Relaxed structures: P-6m2 TaN(11-20) on I4/mcm Ta5Ge3(101)

4 cells of TaN(11-20) on 1 of Ta5Ge3(101), with [1-102] along [1-1-1]; the film is strained by −0.7% and −1.8% in the plane and +0.7% along its normal. The learned potential PET-MAD placed the film on the substrate, for up to three pairs of terminations. DFT then relaxed up to 6 Å on each side of the interface, with the rest of the substrate held and the rest of the film rigid, and the same atoms of each slab alone.

The strained slab of P-6m2 TaN(11-20) alone (32 N and 32 Ta atoms), relaxed in r2SCAN+rVV10:
64
Lattice="7.5759 0 0 0.8725 7.5255 0 0 0 24" pbc="T T F"
Ta 1.289 1.625 6.901
Ta 3.401 3.506 6.901
Ta 5.514 5.388 6.901
Ta 7.626 7.269 6.901
N 3.334 1.455 6.975
N 5.446 3.337 6.975
N 7.558 5.218 6.975
N 2.095 7.099 6.975
N 7.172 1.399 8.278
Ta 4.999 1.712 8.282
N 1.708 3.281 8.278
Ta 7.111 3.594 8.282
N 3.82 5.162 8.278
Ta 1.647 5.475 8.282
N 5.932 7.043 8.278
Ta 3.76 7.356 8.282
N 3.404 1.377 9.789
Ta 1.222 1.7 9.78
N 5.516 3.258 9.789
Ta 3.334 3.582 9.78
N 7.628 5.139 9.789
Ta 5.446 5.463 9.78
N 2.164 7.021 9.789
Ta 7.558 7.344 9.78
N 7.186 1.384 11.26
Ta 5.014 1.695 11.253
N 1.722 3.265 11.26
Ta 7.126 3.576 11.253
N 3.834 5.147 11.26
Ta 1.663 5.458 11.253
N 5.946 7.028 11.26
Ta 3.775 7.339 11.253
N 3.395 1.385 12.733
Ta 1.228 1.694 12.738
N 5.507 3.267 12.733
Ta 3.34 3.576 12.738
N 7.619 5.148 12.733
Ta 5.452 5.457 12.738
N 2.155 7.029 12.733
Ta 7.564 7.339 12.738
N 7.191 1.376 14.184
Ta 5.017 1.693 14.201
N 1.728 3.258 14.184
Ta 7.13 3.574 14.201
N 3.84 5.139 14.184
Ta 1.666 5.456 14.201
N 5.952 7.021 14.184
Ta 3.778 7.337 14.201
N 3.401 1.378 15.7
Ta 1.221 1.703 15.712
N 5.513 3.259 15.7
Ta 3.333 3.585 15.712
N 7.626 5.14 15.7
Ta 5.445 5.466 15.712
N 2.162 7.022 15.7
Ta 7.557 7.347 15.712
N 7.142 1.436 17.011
N 1.678 3.317 17.011
N 3.79 5.199 17.011
N 5.902 7.08 17.011
Ta 5.096 1.609 17.072
Ta 7.208 3.491 17.072
Ta 1.744 5.372 17.072
Ta 3.856 7.253 17.072

The interface (18 Ge, 32 N and 62 Ta atoms), relaxed in r2SCAN+rVV10:
112
Lattice="7.5759 0 0 0.8725 7.5255 0 0 0 38.4" pbc="T T F"
Ta 3.309 5.873 6.864
Ge 4.755 3.852 7.263
Ge 3.346 0.684 7.357
Ta 7.198 3.397 7.639
Ta 0.748 0.693 7.965
Ta 6.06 6.332 8.026
Ge 1.056 5.489 8.243
Ta 2.396 3.045 8.302
Ta 5.337 1.665 8.823
Ta 3.461 5.962 9.477
Ge 7.689 2.296 10.034
Ta 6.361 4.606 10.138
Ge 4.022 3.493 10.248
Ta 8.175 7.228 10.233
Ta 2.527 1.202 10.47
Ge 5.517 7.12 10.684
Ta 1.523 4.329 11.014
Ta 5.494 1.858 11.823
Ge 2.372 6.612 12.192
Ta 4.485 5.004 12.451
Ge 3.054 2.72 12.574
Ta 7.278 6.483 12.574
Ta 0.621 1.561 12.696
Ge 6.842 3.845 12.956
Ta 3.613 0.206 13.377
Ta 1.622 4.457 14.061
Ge 5.969 0.818 14.482
Ta 4.616 3.105 14.7
Ge 2.18 1.911 14.844
Ta 6.388 5.694 14.915
Ta 1.624 7.184 15.005
Ge 3.734 5.577 15.294
Ta 7.36 2.807 15.636
Ta 3.744 0.341 16.362
Ge 0.621 5.097 16.8
Ta 2.77 3.459 16.908
Ta 6.49 0.066 17.206
Ge 1.336 1.16 17.195
Ta 5.488 4.875 17.272
Ge 4.993 2.276 17.64
Ta 2.759 6.269 18.104
Ta 7.366 2.843 18.425
Ge 5.273 6.991 18.872
Ge 1.96 3.98 19.24
Ge 0.3 0.422 19.632
Ta 2.786 1.542 19.563
Ta 7.397 5.637 19.622
Ta 4.788 4.006 19.841
Ta 5.684 1.068 21.215
Ta 7.857 2.935 21.257
N 3.581 1.267 21.447
Ta 4.487 6.655 21.366
N 5.713 3.156 21.467
Ta 2.425 4.853 21.488
N 7.874 5.048 21.527
N 2.442 6.88 21.638
N 7.366 1.344 22.744
Ta 1.971 1.018 22.787
Ta 4.086 2.895 22.791
N 1.922 3.223 22.821
Ta 6.198 4.775 22.773
Ta 8.303 6.684 22.788
N 6.128 6.982 22.783
N 4.046 5.091 22.897
Ta 5.758 1.024 24.257
N 3.578 1.339 24.286
Ta 7.871 2.907 24.273
N 5.696 3.22 24.281
Ta 2.406 4.788 24.332
N 7.8 5.112 24.29
Ta 4.523 6.669 24.308
N 2.336 6.994 24.324
Ta 1.965 1.028 25.761
N 7.367 1.345 25.757
Ta 4.086 2.902 25.759
N 1.905 3.217 25.773
Ta 6.196 4.786 25.756
N 4.026 5.102 25.782
Ta 8.3 6.677 25.762
N 6.135 6.987 25.766
Ta 5.754 1.031 27.246
N 3.584 1.338 27.242
Ta 7.866 2.913 27.246
N 5.696 3.219 27.242
Ta 2.402 4.794 27.246
N 7.808 5.101 27.242
Ta 4.514 6.675 27.246
N 2.344 6.982 27.242
Ta 1.964 1.033 28.71
N 7.364 1.348 28.692
Ta 4.076 2.914 28.71
N 1.9 3.229 28.692
Ta 6.189 4.796 28.71
N 4.012 5.11 28.692
Ta 8.301 6.677 28.71
N 6.124 6.992 28.692
Ta 5.761 1.023 30.221
N 3.577 1.345 30.208
Ta 7.873 2.904 30.221
N 5.689 3.227 30.208
Ta 2.41 4.786 30.221
N 7.801 5.108 30.208
Ta 4.522 6.667 30.221
N 2.337 6.989 30.208
N 7.417 1.292 31.519
N 1.954 3.173 31.519
N 4.066 5.054 31.519
N 6.178 6.936 31.519
Ta 1.89 1.12 31.58
Ta 4.002 3.002 31.58
Ta 6.114 4.883 31.58
Ta 8.226 6.764 31.58

The interface (18 Ge, 32 N and 62 Ta atoms), relaxed in r2SCAN+rVV10:
112
Lattice="7.5759 0 0 0.8725 7.5255 0 0 0 38.4" pbc="T T F"
Ge 4.681 4.25 7.014
Ge 3.163 0.595 7.139
Ta 7.163 3.506 7.057
Ta 0.526 0.767 7.33
Ge 1.169 5.558 7.342
Ta 6.257 6.411 7.484
Ta 2.31 3.112 7.778
Ta 5.314 1.737 8.251
Ta 3.375 5.975 8.796
Ge 7.685 2.306 9.453
Ta 6.348 4.605 9.528
Ta 8.169 7.21 9.591
Ge 3.99 3.524 9.689
Ta 2.521 1.191 9.88
Ge 5.48 7.088 10.112
Ta 1.528 4.317 10.48
Ta 5.488 1.855 11.217
Ge 2.373 6.611 11.564
Ta 4.485 5.004 11.869
Ge 3.054 2.72 11.992
Ta 7.278 6.483 11.992
Ta 0.621 1.561 12.115
Ge 6.842 3.845 12.374
Ta 3.613 0.206 12.795
Ta 1.622 4.457 13.479
Ge 5.969 0.818 13.9
Ta 4.614 3.102 14.159
Ge 2.181 1.943 14.282
Ta 6.405 5.706 14.282
Ta 1.62 7.171 14.432
Ge 3.745 5.568 14.678
Ta 7.34 2.79 15.077
Ta 3.731 0.313 15.766
Ge 0.632 5.093 16.159
Ta 2.744 3.461 16.445
Ge 1.304 1.141 16.585
Ta 5.542 4.92 16.609
Ta 6.45 0.027 16.728
Ge 5.103 2.289 16.885
Ta 2.795 6.182 17.41
Ta 7.472 2.868 17.961
Ge 5.152 6.756 18.54
Ta 2.89 1.462 18.709
Ta 4.695 4.04 18.923
Ge 0.412 0.307 18.973
Ta 7.484 5.587 18.976
Ge 2.033 4.037 19.07
Ta 5.544 1.495 19.688
N 3.415 1.362 21.128
Ta 1.243 1.652 21.13
N 5.494 3.219 21.102
N 7.575 5.175 21.182
Ta 5.499 5.421 21.211
Ta 3.405 3.459 21.252
Ta 7.679 7.263 21.348
N 2.161 7.069 21.434
Ta 5.046 1.655 22.616
N 1.716 3.234 22.63
Ta 7.141 3.561 22.569
N 3.851 5.1 22.646
Ta 1.682 5.437 22.631
Ta 3.774 7.332 22.608
N 7.222 1.385 22.687
N 5.973 7 22.672
N 3.425 1.346 24.117
Ta 1.248 1.67 24.124
N 5.541 3.228 24.108
Ta 3.361 3.538 24.136
N 7.652 5.1 24.117
Ta 5.473 5.423 24.126
N 2.194 6.983 24.156
Ta 7.59 7.307 24.169
N 7.213 1.357 25.61
Ta 5.036 1.667 25.592
N 1.743 3.23 25.603
Ta 7.146 3.547 25.586
N 3.86 5.111 25.606
Ta 1.686 5.422 25.6
N 5.966 6.994 25.61
Ta 3.798 7.307 25.597
N 3.419 1.351 27.079
Ta 1.252 1.661 27.084
N 5.531 3.233 27.079
Ta 3.364 3.542 27.084
N 7.643 5.114 27.079
Ta 5.476 5.423 27.084
N 2.179 6.995 27.079
Ta 7.588 7.305 27.084
N 7.216 1.342 28.53
Ta 5.042 1.659 28.547
N 1.752 3.224 28.53
Ta 7.154 3.54 28.547
N 3.864 5.105 28.53
Ta 1.69 5.422 28.547
N 5.976 6.987 28.53
Ta 3.802 7.303 28.547
N 3.426 1.344 30.046
N 5.538 3.225 30.046
N 7.65 5.106 30.046
N 2.186 6.988 30.046
Ta 1.245 1.669 30.058
Ta 3.357 3.551 30.058
Ta 5.469 5.432 30.058
Ta 7.581 7.313 30.058
N 7.166 1.402 31.357
Ta 5.12 1.575 31.418
N 1.702 3.283 31.357
Ta 7.232 3.457 31.418
N 3.815 5.165 31.357
Ta 1.768 5.338 31.418
N 5.927 7.046 31.357
Ta 3.88 7.219 31.418
